Relaxed structures from a DFT study of C on N's site in Al7BN8 (Cm)

They can include metastable forms and reference structures, such as a clean host or a free molecule. Learned potentials proposed many of the starting structures, and made any amorphous part.

A periodic cell (Al42B6CN47, charge -1), relaxed in r2SCAN:
96
Lattice="9.7657 0 0.0055 4.8829 -9.1373 0.0027 -0.0177 0 -10.5579" pbc="T T T"
Al 4.867 -3.032 -10.554
N 8.045 -9.136 -10.535
Al 9.918 -9.126 -10.527
Al 4.988 -6.08 -10.533
Al 9.777 -6.111 -10.548
N 8.006 -3.058 -10.536
Al 9.882 -3.066 -10.534
Al 7.365 -4.553 -9.651
Al 2.485 -1.475 -9.652
Al 7.326 -7.655 -9.643
C 5.425 -7.648 -9.626
N 10.436 -7.592 -9.629
Al 12.364 -7.583 -9.638
Al 2.48 -4.59 -9.643
N 10.368 -4.603 -9.629
N 5.487 -4.514 -9.639
Al 7.373 -1.565 -9.647
N 5.496 -1.545 -9.632
N 10.375 -1.539 -9.641
Al 9.857 -7.63 -7.863
Al 4.958 -4.595 -7.861
Al 9.83 -4.558 -7.856
Al 4.951 -1.511 -7.86
Al 9.849 -1.518 -7.862
N 7.944 -7.751 -7.779
Al 4.945 -7.596 -7.827
N 3.035 -4.695 -7.796
N 7.913 -4.446 -7.799
N 7.923 -1.647 -7.798
N 3.035 -1.4 -7.802
N 12.776 -7.469 -7.739
B 7.335 -9.124 -6.99
Al 12.262 -9.136 -6.967
Al 7.38 -6.105 -6.98
N 10.576 -6.087 -7.005
B 12.217 -6.103 -6.99
Al 2.495 -3.046 -6.986
N 5.701 -3.045 -7.016
B 7.331 -3.046 -7.005
N 10.42 -3.044 -6.996
N 0.828 -0.007 -6.975
N 5.542 -0.008 -6.985
N 5.542 -6.078 -6.949
N 7.867 -9.135 -5.38
N 12.743 -6.086 -5.374
N 7.86 -3.048 -5.402
Al 9.761 -9.135 -5.271
Al 4.875 -6.086 -5.251
Al 9.892 -6.094 -5.254
N 3.13 -3.043 -5.258
Al 5.008 -3.045 -5.262
Al 9.759 -3.048 -5.283
N 8.015 -6.092 -5.247
Al 0.128 -0.004 -5.238
N 8.016 -0.005 -5.242
Al 7.373 -7.581 -4.354
N 10.384 -7.64 -4.354
Al 12.267 -7.646 -4.35
Al 7.375 -4.6 -4.363
Al 2.491 -4.533 -4.365
N 10.376 -4.543 -4.358
Al 2.493 -1.554 -4.363
N 10.379 -1.563 -4.354
N 5.495 -1.5 -4.358
Al 7.375 -1.498 -4.364
N 5.493 -7.589 -4.338
N 5.496 -4.58 -4.35
Al 9.839 -7.606 -2.577
Al 9.84 -4.585 -2.578
Al 4.961 -4.549 -2.574
Al 4.956 -1.532 -2.578
Al 9.841 -1.529 -2.581
N 12.815 -7.74 -2.511
Al 4.971 -7.628 -2.548
N 7.925 -7.492 -2.518
N 7.929 -4.688 -2.524
N 3.043 -4.436 -2.527
N 3.043 -1.653 -2.522
N 7.924 -1.41 -2.527
N 5.719 -6.069 -1.746
B 7.344 -6.086 -1.705
N 10.429 -6.096 -1.722
Al 12.266 -6.088 -1.706
N 10.594 -3.059 -1.733
B 2.46 -3.046 -1.719
N 5.547 -3.037 -1.712
Al 7.387 -3.049 -1.701
N 0.672 -0.031 -1.741
Al 2.508 -0.001 -1.691
N 5.71 -0.001 -1.746
B 7.337 -0.015 -1.71
N 7.851 -0.036 -0.15
N 7.9 -6.089 -0.131
N 2.988 -3.037 -0.125
N 12.881 -6.05 0.007
Al 9.767 -0.024 -0.005

A periodic cell (Al42B6CN47, charge +1), relaxed in r2SCAN:
96
Lattice="9.7657 0 0.0055 4.8829 -9.1373 0.0027 -0.0177 0 -10.5579" pbc="T T T"
N 7.991 -3.087 -10.55
N 7.979 -9.127 -10.503
Al 4.904 -6.051 -10.527
Al 9.73 -6.121 -10.542
Al 9.864 -3.08 -10.531
Al 4.844 -3.036 -10.546
Al 4.993 -0.001 -10.537
Al 12.315 -7.662 -9.831
Al 7.351 -1.594 -9.681
Al 7.323 -7.678 -9.579
N 10.428 -7.6 -9.626
Al 7.328 -4.556 -9.643
N 10.333 -4.619 -9.62
Al 12.202 -4.606 -9.635
N 5.441 -4.53 -9.609
Al 2.476 -1.495 -9.63
N 5.478 -1.544 -9.638
N 10.362 -1.548 -9.629
C 5.159 -7.71 -9.544
N 13.398 -8.002 -8.366
Al 9.877 -7.586 -7.861
Al 9.795 -4.505 -7.865
Al 5.003 -1.489 -7.856
Al 9.83 -1.526 -7.862
N 7.928 -7.698 -7.763
Al 4.945 -4.576 -7.829
N 7.902 -4.448 -7.799
N 7.915 -1.753 -7.819
N 3.087 -1.368 -7.776
Al 5.285 -7.661 -7.654
N 2.997 -4.665 -7.736
Al 7.526 -0.071 -7.114
N 10.543 -9.079 -7.032
N 10.621 -6.01 -6.971
B 7.339 -3.058 -7.013
Al 2.5 -2.959 -6.951
N 5.697 -3.039 -7.006
N 10.431 -3.03 -6.984
N 5.568 -6.049 -6.92
Al 7.415 -6.042 -6.937
N 0.937 -0.094 -6.913
B 2.513 -0.067 -6.912
B 12.084 -5.646 -6.761
N 7.931 -9.129 -5.37
N 12.725 -6.002 -5.408
N 7.868 -3.047 -5.406
Al 9.828 -9.114 -5.295
N 12.934 -9.099 -5.336
Al 9.762 -3.033 -5.267
N 8.025 -6.073 -5.218
Al 9.878 -6.07 -5.204
Al 4.884 -6.049 -5.23
N 3.138 -3.016 -5.235
Al 5.018 -3.027 -5.249
Al 0.151 -0.011 -5.21
N 10.394 -7.618 -4.36
Al 12.261 -7.63 -4.399
N 5.512 -1.477 -4.372
Al 7.386 -1.479 -4.418
N 5.492 -7.571 -4.349
Al 7.385 -7.575 -4.348
N 5.491 -4.565 -4.325
Al 7.371 -4.582 -4.34
Al 2.481 -4.46 -4.302
N 10.375 -4.522 -4.329
N 10.396 -1.553 -4.335
Al 2.514 -1.53 -4.334
N 12.791 -7.721 -2.566
Al 4.937 -7.628 -2.561
Al 9.825 -7.611 -2.582
Al 4.95 -4.552 -2.551
Al 9.811 -4.582 -2.555
Al 4.95 -1.537 -2.589
Al 9.832 -1.531 -2.579
N 7.909 -1.42 -2.583
N 7.905 -7.494 -2.507
N 7.902 -4.709 -2.502
N 3.032 -4.423 -2.502
N 3.036 -1.651 -2.496
B 7.307 -0.071 -1.766
N 5.673 -0.006 -1.759
N 5.684 -6.097 -1.71
B 7.31 -6.113 -1.706
N 10.392 -6.1 -1.709
Al 12.232 -6.079 -1.735
Al 7.367 -3.053 -1.715
N 10.578 -3.053 -1.72
B 2.443 -3.04 -1.699
N 5.53 -3.038 -1.702
N 0.653 -0.018 -1.733
Al 2.491 -0.002 -1.688
N 7.812 -0.101 -0.27
N 7.807 -6.141 -0.081
N 2.967 -3.047 -0.093
N 12.831 -6.055 -0.011
Al 9.696 -0.115 -0.047

A periodic cell (Al42B6CN47, charge +1, atomic moments summing to 1.2 μB), relaxed in r2SCAN:
96
Lattice="9.7657 0 0.0055 4.8829 -9.1373 0.0027 -0.0177 0 -10.5579" pbc="T T T"
N 12.905 -6.102 -10.526
Al 9.887 -3.066 -10.544
N 8.012 -3.048 -10.536
N 3.115 -0.003 -10.536
Al 5.011 -0.002 -10.542
C 5.423 -7.708 -9.639
Al 7.482 -7.634 -9.623
N 10.365 -7.591 -9.631
Al 12.253 -7.6 -9.649
Al 2.486 -4.601 -9.636
N 10.374 -4.604 -9.633
N 5.493 -4.514 -9.621
Al 7.374 -4.522 -9.632
Al 7.35 -1.572 -9.641
Al 2.481 -1.498 -9.643
N 5.473 -1.543 -9.63
N 10.369 -1.518 -9.642
Al 9.835 -4.553 -7.854
Al 4.947 -1.503 -7.851
Al 9.829 -1.538 -7.864
N 7.919 -7.732 -7.781
Al 9.851 -7.616 -7.844
N 12.798 -7.484 -7.795
N 3.036 -4.692 -7.799
Al 4.952 -4.556 -7.841
N 7.919 -4.439 -7.797
N 7.915 -1.645 -7.804
N 3.03 -1.388 -7.798
Al 4.939 -7.56 -7.73
N 5.712 -9.132 -7.022
N 10.423 -9.129 -6.988
Al 7.389 -6.072 -6.962
N 10.593 -6.083 -7.01
B 12.219 -6.066 -6.984
N 5.549 -6.049 -6.953
Al 2.497 -3.041 -6.978
N 5.705 -3.03 -7.009
B 7.332 -3.041 -6.99
N 10.424 -3.042 -6.997
B 2.46 -0.01 -6.992
Al 7.377 -0.016 -6.975
N 12.747 -6.088 -5.396
N 7.861 -3.045 -5.402
N 2.977 -0.001 -5.401
Al 9.761 -9.134 -5.269
Al 9.759 -3.05 -5.283
N 3.14 -3.048 -5.256
Al 5.015 -3.039 -5.252
N 8.022 0.001 -5.256
Al 4.878 -6.071 -5.246
N 8.025 -6.09 -5.245
Al 9.899 -6.09 -5.249
Al 0.128 -0.001 -5.246
N 5.497 -7.584 -4.359
Al 7.38 -7.581 -4.365
N 10.38 -7.638 -4.353
Al 12.258 -7.647 -4.366
Al 7.383 -4.598 -4.363
Al 2.492 -4.533 -4.367
N 10.379 -4.541 -4.354
Al 2.499 -1.559 -4.37
N 10.385 -1.555 -4.373
N 5.495 -1.492 -4.356
Al 7.374 -1.493 -4.369
N 5.503 -4.581 -4.342
Al 4.952 -7.638 -2.587
Al 9.838 -7.607 -2.58
Al 9.843 -4.587 -2.578
Al 4.951 -4.543 -2.58
Al 4.953 -1.538 -2.582
Al 9.837 -1.538 -2.606
N 12.802 -7.748 -2.518
N 7.92 -7.488 -2.515
N 7.924 -4.706 -2.514
N 3.04 -4.451 -2.519
N 3.038 -1.659 -2.522
N 7.919 -1.408 -2.527
N 0.662 -0.026 -1.763
N 5.717 -6.097 -1.742
B 7.35 -6.098 -1.74
N 10.43 -6.098 -1.709
Al 12.271 -6.103 -1.708
B 2.454 -3.052 -1.724
Al 7.384 -3.052 -1.702
N 10.592 -3.054 -1.74
N 5.544 -3.045 -1.707
Al 2.501 -0.008 -1.714
N 5.697 -0.003 -1.744
B 7.325 -0.016 -1.731
N 7.859 -6.086 -0.115
N 2.982 -3.054 -0.118
Al 9.709 -0.108 -0.086
N 7.827 -0.024 -0.138
Al 9.782 -6.092 0.005
Al 5.018 -5.992 -0.016
Al 4.876 -3.027 0.002

A periodic cell (Al42B6CN47, charge +3), relaxed in r2SCAN:
96
Lattice="9.7657 0 0.0055 4.8829 -9.1373 0.0027 -0.0177 0 -10.5579" pbc="T T T"
Al 4.851 -6.115 -10.55
Al 4.833 -3.084 -10.54
N 7.992 -3.055 -10.547
Al 9.864 -3.008 -10.527
N 3.119 -0.018 -10.523
Al 12.118 -7.67 -9.912
N 10.218 -7.574 -9.683
Al 8.046 -7.547 -9.745
Al 7.337 -4.544 -9.664
Al 7.326 -1.597 -9.662
Al 2.453 -4.592 -9.626
N 5.438 -4.632 -9.613
N 10.359 -4.551 -9.618
N 5.457 -1.587 -9.618
Al 2.464 -1.472 -9.608
N 10.341 -1.42 -9.613
C 4.648 -7.802 -8.994
N 13.237 -8.028 -8.409
N 7.906 -7.354 -7.945
Al 9.802 -4.484 -7.872
Al 9.83 -7.53 -7.818
Al 4.959 -4.621 -7.818
N 7.917 -4.314 -7.824
N 7.901 -1.666 -7.818
Al 4.998 -1.504 -7.834
Al 9.801 -1.538 -7.841
Al 6.032 -7.709 -7.655
N 3.014 -4.717 -7.733
N 3.072 -1.428 -7.713
Al 7.467 -0.025 -7.054
N 10.482 -9.053 -7.044
N 10.619 -6.006 -6.981
N 5.694 -3.049 -7.01
B 7.337 -3.018 -7.014
N 10.435 -3.032 -6.983
N 5.627 -6.078 -6.928
Al 7.454 -5.832 -6.923
Al 2.499 -3.06 -6.931
N 0.979 -0.203 -6.847
B 12.084 -5.67 -6.749
B 2.425 -0.508 -6.668
N 12.721 -6.032 -5.413
N 7.863 -3.042 -5.415
N 3.038 -0.076 -5.354
N 12.902 -9.106 -5.309
Al 4.886 -6.088 -5.263
Al 9.758 -3.03 -5.261
Al 4.94 -0.006 -5.288
N 8.038 -6.071 -5.224
Al 9.886 -6.064 -5.195
Al 5.015 -3.051 -5.245
N 3.133 -3.042 -5.221
Al 0.106 -0.011 -5.188
N 5.5 -7.589 -4.358
Al 7.382 -7.581 -4.361
N 10.371 -7.633 -4.377
Al 12.239 -7.638 -4.388
N 5.506 -1.503 -4.372
Al 7.376 -1.492 -4.405
N 5.481 -4.597 -4.333
Al 7.361 -4.579 -4.34
Al 2.491 -4.487 -4.293
N 10.388 -4.516 -4.341
Al 2.488 -1.595 -4.27
N 10.377 -1.549 -4.308
N 12.789 -7.718 -2.569
Al 4.934 -7.617 -2.588
Al 9.811 -7.608 -2.603
Al 4.953 -4.558 -2.553
Al 9.808 -4.548 -2.585
Al 4.934 -1.559 -2.598
Al 9.812 -1.513 -2.557
N 7.896 -1.407 -2.571
N 7.9 -7.495 -2.516
N 7.893 -4.691 -2.524
N 3.038 -4.412 -2.486
N 3.02 -1.657 -2.464
N 10.415 -6.08 -1.777
Al 12.243 -6.07 -1.77
B 7.282 -0.078 -1.802
N 5.662 -0.013 -1.797
N 5.508 -9.117 -1.684
Al 7.352 -9.131 -1.683
N 5.678 -6.116 -1.69
B 7.334 -6.079 -1.734
B 2.436 -3.033 -1.686
N 5.525 -3.047 -1.69
Al 7.362 -3.044 -1.715
N 10.573 -3.034 -1.708
N 7.73 -0.087 -0.274
N 7.889 -6.04 -0.199
Al 9.818 -5.963 -0.083
N 2.957 -3.04 -0.059
Al 9.593 -0.05 -0.059
N 12.775 -6.086 -0.003
Al 5.029 -0.102 -0.044

A periodic cell (Al42B6CN47, charge +3, atomic moments summing to 1.2 μB), relaxed in r2SCAN:
96
Lattice="9.7657 0 0.0055 4.8829 -9.1373 0.0027 -0.0177 0 -10.5579" pbc="T T T"
N 7.999 -3.056 -10.552
Al 4.871 -6.07 -10.503
Al 4.839 -3.072 -10.544
Al 9.872 -3.034 -10.53
N 3.119 -0.028 -10.518
Al 12.122 -7.657 -9.897
Al 8.051 -7.551 -9.756
N 10.221 -7.578 -9.675
Al 7.343 -4.535 -9.658
Al 7.324 -1.606 -9.658
Al 2.458 -4.595 -9.625
N 5.45 -4.585 -9.6
N 10.364 -4.57 -9.616
N 5.457 -1.579 -9.617
Al 2.468 -1.492 -9.609
N 10.356 -1.488 -9.604
C 4.597 -7.776 -9.125
N 13.247 -7.977 -8.373
N 7.882 -7.358 -7.96
Al 9.806 -4.486 -7.868
Al 9.823 -7.528 -7.815
Al 4.957 -4.609 -7.813
N 7.921 -4.32 -7.819
N 7.897 -1.683 -7.814
Al 9.799 -1.554 -7.845
Al 4.996 -1.505 -7.832
Al 5.996 -7.677 -7.7
N 3.012 -4.711 -7.734
N 3.07 -1.428 -7.716
Al 7.465 -0.031 -7.081
N 10.479 -9.052 -7.048
N 10.615 -6.007 -6.979
N 5.693 -3.046 -7.002
B 7.339 -3.018 -7.012
N 10.435 -3.034 -6.972
N 5.619 -6.076 -6.93
Al 7.45 -5.837 -6.92
Al 2.499 -3.058 -6.927
N 0.966 -0.17 -6.894
B 12.086 -5.677 -6.755
B 2.42 -0.488 -6.693
N 12.72 -6.032 -5.413
N 7.862 -3.042 -5.41
N 3.025 -0.073 -5.368
N 12.902 -9.1 -5.331
Al 4.883 -6.088 -5.258
Al 9.755 -3.03 -5.255
Al 4.934 -0.004 -5.293
N 8.036 -6.073 -5.224
Al 9.886 -6.065 -5.194
Al 5.016 -3.051 -5.239
N 3.134 -3.041 -5.218
Al 0.107 -0.001 -5.205
Al 7.377 -7.581 -4.36
N 10.369 -7.635 -4.376
Al 12.239 -7.64 -4.391
N 5.506 -1.497 -4.373
Al 7.378 -1.484 -4.409
N 5.495 -7.59 -4.348
N 5.482 -4.599 -4.327
Al 7.362 -4.579 -4.339
Al 2.492 -4.489 -4.294
N 10.388 -4.517 -4.34
Al 2.487 -1.592 -4.275
N 10.375 -1.539 -4.315
N 12.787 -7.729 -2.567
Al 4.931 -7.624 -2.568
Al 9.81 -7.611 -2.6
Al 9.809 -4.555 -2.585
Al 4.935 -1.555 -2.599
Al 9.816 -1.508 -2.555
N 7.9 -1.402 -2.57
N 7.895 -7.498 -2.514
N 7.894 -4.694 -2.522
Al 4.955 -4.563 -2.545
N 3.041 -4.417 -2.488
N 3.019 -1.657 -2.468
N 10.419 -6.085 -1.774
Al 12.249 -6.077 -1.771
B 7.287 -0.073 -1.795
N 5.665 -0.013 -1.792
N 5.506 -9.12 -1.653
Al 7.352 -9.136 -1.679
N 5.677 -6.121 -1.662
B 7.333 -6.079 -1.725
B 2.439 -3.04 -1.69
N 5.527 -3.044 -1.695
Al 7.364 -3.043 -1.717
N 10.575 -3.04 -1.715
N 7.735 -0.083 -0.255
N 7.89 -6.036 -0.194
Al 9.819 -5.974 -0.082
N 2.966 -3.049 -0.067
N 12.791 -6.087 -0.006
Al 5.031 -0.099 -0.043
Al 9.613 -0.114 -0.01

A periodic cell (Al42B6CN47, atomic moments summing to 0.6 μB), relaxed in r2SCAN:
96
Lattice="9.7657 0 0.0055 4.8829 -9.1373 0.0027 -0.0177 0 -10.5579" pbc="T T T"
N 7.991 -9.122 -10.529
Al 9.883 -9.128 -10.532
N 12.927 -6.101 -10.524
Al 9.887 -3.061 -10.534
N 8.009 -3.043 -10.535
Al 7.389 -7.598 -9.659
C 5.394 -7.686 -9.605
N 10.38 -7.586 -9.631
Al 12.281 -7.596 -9.63
Al 2.493 -4.607 -9.638
N 10.377 -4.602 -9.631
N 5.494 -4.517 -9.631
Al 7.374 -4.525 -9.64
Al 7.345 -1.565 -9.641
Al 2.474 -1.485 -9.645
N 5.466 -1.542 -9.632
N 10.365 -1.52 -9.636
Al 9.83 -7.621 -7.856
Al 4.945 -4.579 -7.852
Al 9.827 -4.556 -7.854
Al 4.932 -1.506 -7.854
Al 9.825 -1.529 -7.856
N 7.9 -7.734 -7.802
Al 4.907 -7.6 -7.769
N 12.758 -7.479 -7.756
N 3.028 -4.696 -7.797
N 7.909 -4.442 -7.798
N 7.903 -1.641 -7.8
N 3.017 -1.394 -7.796
N 10.402 -9.135 -6.985
N 5.527 -6.073 -6.958
Al 7.365 -6.088 -6.975
N 10.567 -6.085 -7.005
B 12.198 -6.099 -6.982
Al 2.485 -3.048 -6.983
N 5.692 -3.037 -7.014
B 7.322 -3.042 -6.994
N 10.411 -3.045 -6.994
N 0.813 -0.011 -6.99
B 2.435 -0.008 -6.99
Al 7.357 -0.004 -6.967
N 12.732 -6.091 -5.382
N 7.852 -3.044 -5.402
N 2.97 -0.001 -5.394
Al 9.748 -9.135 -5.269
Al 4.866 -6.081 -5.253
N 8.009 -6.092 -5.251
Al 9.884 -6.091 -5.251
N 3.126 -3.047 -5.257
Al 5.002 -3.042 -5.258
Al 9.751 -3.048 -5.28
Al 0.117 -0.007 -5.242
N 8.006 -0.003 -5.246
N 5.485 -7.589 -4.351
Al 7.365 -7.581 -4.366
N 10.371 -7.638 -4.352
Al 12.252 -7.648 -4.355
N 5.491 -4.581 -4.351
Al 7.371 -4.599 -4.37
Al 2.484 -4.536 -4.366
N 10.37 -4.542 -4.354
Al 2.486 -1.558 -4.367
N 10.372 -1.559 -4.356
N 5.484 -1.496 -4.355
Al 7.364 -1.495 -4.364
Al 4.95 -7.632 -2.574
Al 9.833 -7.603 -2.576
Al 9.84 -4.584 -2.576
Al 4.949 -4.545 -2.583
Al 4.944 -1.535 -2.578
Al 9.83 -1.53 -2.589
N 12.798 -7.747 -2.511
N 7.917 -7.485 -2.521
N 7.923 -4.695 -2.527
N 3.035 -4.447 -2.519
N 3.031 -1.653 -2.52
N 7.911 -1.408 -2.524
N 5.72 -6.079 -1.767
B 7.349 -6.082 -1.748
N 10.435 -6.094 -1.712
Al 12.276 -6.101 -1.694
Al 7.38 -3.05 -1.7
N 10.587 -3.053 -1.734
B 2.45 -3.05 -1.719
N 5.54 -3.042 -1.71
N 0.651 -0.022 -1.744
Al 2.49 -0.001 -1.705
N 5.688 -0.001 -1.742
B 7.317 -0.014 -1.717
N 7.883 -6.065 -0.13
N 2.979 -3.048 -0.118
N 7.82 -0.028 -0.139
Al 9.781 -6.092 0.004
Al 5.072 -6.04 -0.017
Al 4.873 -3.033 0.003
Al 9.71 -0.067 -0.04

A periodic cell (Al42B6CN47, charge +2, atomic moments summing to 0.6 μB), relaxed in r2SCAN:
96
Lattice="9.7657 0 0.0055 4.8829 -9.1373 0.0027 -0.0177 0 -10.5579" pbc="T T T"
Al 4.842 -6.142 -10.478
Al 4.836 -3.081 -10.537
N 7.987 -3.062 -10.549
Al 9.859 -3.028 -10.528
N 3.129 -0.025 -10.523
Al 12.184 -7.668 -9.863
Al 7.999 -7.557 -9.734
N 10.241 -7.581 -9.675
Al 7.331 -4.546 -9.659
Al 7.331 -1.594 -9.661
Al 2.447 -4.593 -9.63
N 5.439 -4.605 -9.61
N 10.351 -4.564 -9.615
N 5.459 -1.583 -9.618
Al 2.461 -1.48 -9.612
N 10.348 -1.48 -9.616
C 4.714 -7.754 -9.179
N 13.278 -7.997 -8.386
N 7.906 -7.365 -7.934
Al 9.797 -4.482 -7.869
Al 9.798 -1.533 -7.853
Al 9.835 -7.529 -7.827
Al 4.959 -4.624 -7.819
N 7.913 -4.327 -7.815
N 7.896 -1.686 -7.811
Al 5.008 -1.499 -7.833
Al 5.954 -7.69 -7.73
N 3.01 -4.705 -7.734
N 3.075 -1.42 -7.714
Al 12.393 -9.127 -7.106
N 10.499 -9.047 -7.049
N 10.617 -6 -6.977
N 5.69 -3.05 -7.004
B 7.338 -3.016 -7.017
N 10.432 -3.027 -6.978
N 5.624 -6.077 -6.917
Al 7.449 -5.856 -6.919
Al 2.498 -3.05 -6.932
N 0.97 -0.178 -6.869
B 12.088 -5.673 -6.757
B 2.419 -0.477 -6.689
N 12.72 -6.027 -5.41
N 7.861 -3.044 -5.407
N 3.035 -0.071 -5.36
N 12.9 -9.102 -5.327
Al 4.885 -6.089 -5.259
Al 9.754 -3.026 -5.26
Al 4.945 -0.002 -5.302
N 8.036 -6.071 -5.215
Al 9.885 -6.064 -5.198
Al 5.013 -3.053 -5.243
N 3.13 -3.039 -5.219
Al 0.105 -0.001 -5.201
Al 7.376 -7.583 -4.359
N 10.371 -7.633 -4.378
Al 12.242 -7.64 -4.392
N 5.502 -1.499 -4.375
Al 7.375 -1.483 -4.416
N 5.495 -7.588 -4.343
N 5.476 -4.598 -4.321
Al 7.356 -4.579 -4.336
Al 2.488 -4.488 -4.293
N 10.384 -4.514 -4.34
Al 2.485 -1.589 -4.276
N 10.373 -1.542 -4.311
N 12.788 -7.723 -2.57
Al 4.934 -7.623 -2.562
Al 9.808 -7.611 -2.603
Al 9.802 -4.554 -2.582
Al 4.933 -1.558 -2.598
Al 9.811 -1.509 -2.551
N 7.895 -1.409 -2.578
N 7.896 -7.503 -2.516
N 7.888 -4.692 -2.52
Al 4.951 -4.57 -2.534
N 3.035 -4.417 -2.49
N 3.018 -1.658 -2.47
N 10.407 -6.085 -1.779
Al 12.238 -6.077 -1.764
B 7.285 -0.077 -1.792
N 5.66 -0.014 -1.799
N 5.506 -9.127 -1.664
N 5.672 -6.12 -1.659
B 7.323 -6.084 -1.716
B 2.436 -3.041 -1.687
N 5.522 -3.045 -1.692
Al 7.359 -3.042 -1.715
N 10.57 -3.042 -1.713
Al 2.466 0 -1.679
N 7.729 -0.098 -0.272
N 7.892 -6.045 -0.192
Al 9.83 -5.992 -0.071
N 2.96 -3.041 -0.066
N 12.756 -6.068 -0.012
Al 5.05 -0.087 -0.036
Al 9.614 -0.054 -0.004

A periodic cell (Al42B6CN47, charge +5), relaxed in r2SCAN:
96
Lattice="9.7657 0 0.0055 4.8829 -9.1373 0.0027 -0.0177 0 -10.5579" pbc="T T T"
Al 4.839 -3.031 -10.553
N 12.867 -6.122 -10.538
N 8.016 -3.032 -10.547
Al 9.889 -3.04 -10.534
N 3.108 -0.021 -10.523
Al 12.039 -7.639 -9.985
Al 8.045 -7.541 -9.773
N 10.192 -7.565 -9.682
Al 7.369 -4.517 -9.66
Al 2.475 -4.596 -9.61
N 5.47 -4.56 -9.612
N 10.385 -4.568 -9.618
N 5.455 -1.561 -9.613
Al 7.314 -1.608 -9.636
Al 2.468 -1.484 -9.605
N 10.349 -1.448 -9.603
C 4.312 -7.777 -8.679
N 13.011 -7.973 -8.178
N 7.908 -7.337 -7.972
Al 9.823 -4.494 -7.867
Al 9.835 -7.534 -7.799
Al 4.965 -4.602 -7.823
N 7.936 -4.299 -7.832
N 7.895 -1.673 -7.809
Al 9.791 -1.577 -7.84
Al 4.958 -1.525 -7.833
N 3.027 -4.729 -7.733
N 3.05 -1.447 -7.719
Al 6.134 -7.705 -7.622
N 10.397 -9.084 -7.02
N 5.628 -6.102 -6.981
N 10.626 -6.015 -6.979
N 5.698 -3.05 -7.014
B 7.34 -3.024 -7.007
N 10.44 -3.041 -6.978
Al 7.478 -5.798 -6.93
Al 2.499 -3.079 -6.922
N 0.955 -0.185 -6.91
Al 7.315 -0.172 -6.938
B 12.088 -5.68 -6.747
B 2.421 -0.528 -6.689
N 12.727 -6.044 -5.421
N 7.865 -3.039 -5.413
N 2.999 -0.089 -5.373
N 12.894 -9.117 -5.29
Al 4.885 -6.091 -5.286
Al 5.022 -3.048 -5.253
Al 9.758 -3.046 -5.262
Al 4.897 -0.017 -5.262
N 8.037 -6.082 -5.239
Al 9.889 -6.073 -5.195
N 3.143 -3.049 -5.22
Al 0.101 -0.015 -5.205
N 5.494 -7.592 -4.381
Al 7.376 -7.582 -4.366
N 10.362 -7.643 -4.372
Al 12.229 -7.639 -4.387
N 5.501 -4.604 -4.375
Al 7.378 -4.582 -4.353
N 5.508 -1.504 -4.364
Al 7.379 -1.504 -4.371
Al 2.498 -4.496 -4.301
N 10.399 -4.526 -4.343
Al 2.491 -1.609 -4.272
N 10.382 -1.553 -4.338
N 12.795 -7.736 -2.556
Al 4.94 -7.618 -2.607
Al 9.828 -7.603 -2.597
Al 9.833 -4.55 -2.591
Al 4.968 -4.524 -2.619
Al 4.948 -1.553 -2.595
Al 9.834 -1.524 -2.594
N 7.915 -7.484 -2.524
N 7.919 -4.688 -2.534
N 3.06 -4.418 -2.488
N 3.032 -1.654 -2.464
N 7.918 -1.39 -2.544
N 5.711 -6.095 -1.756
B 7.37 -6.064 -1.77
N 10.449 -6.079 -1.759
Al 12.273 -6.071 -1.781
B 7.305 -0.052 -1.814
N 5.69 -0.007 -1.775
N 5.526 -9.112 -1.701
Al 7.371 -9.124 -1.697
B 2.45 -3.028 -1.693
N 5.541 -3.047 -1.696
Al 7.382 -3.044 -1.715
N 10.591 -3.029 -1.715
N 7.884 -6.023 -0.207
N 7.77 -0.05 -0.211
Al 4.93 -5.863 -0.142
Al 9.801 -5.938 -0.095
N 2.968 -3.048 -0.061
Al 9.597 -0.243 -0.144
Al 5.005 -0.105 -0.049
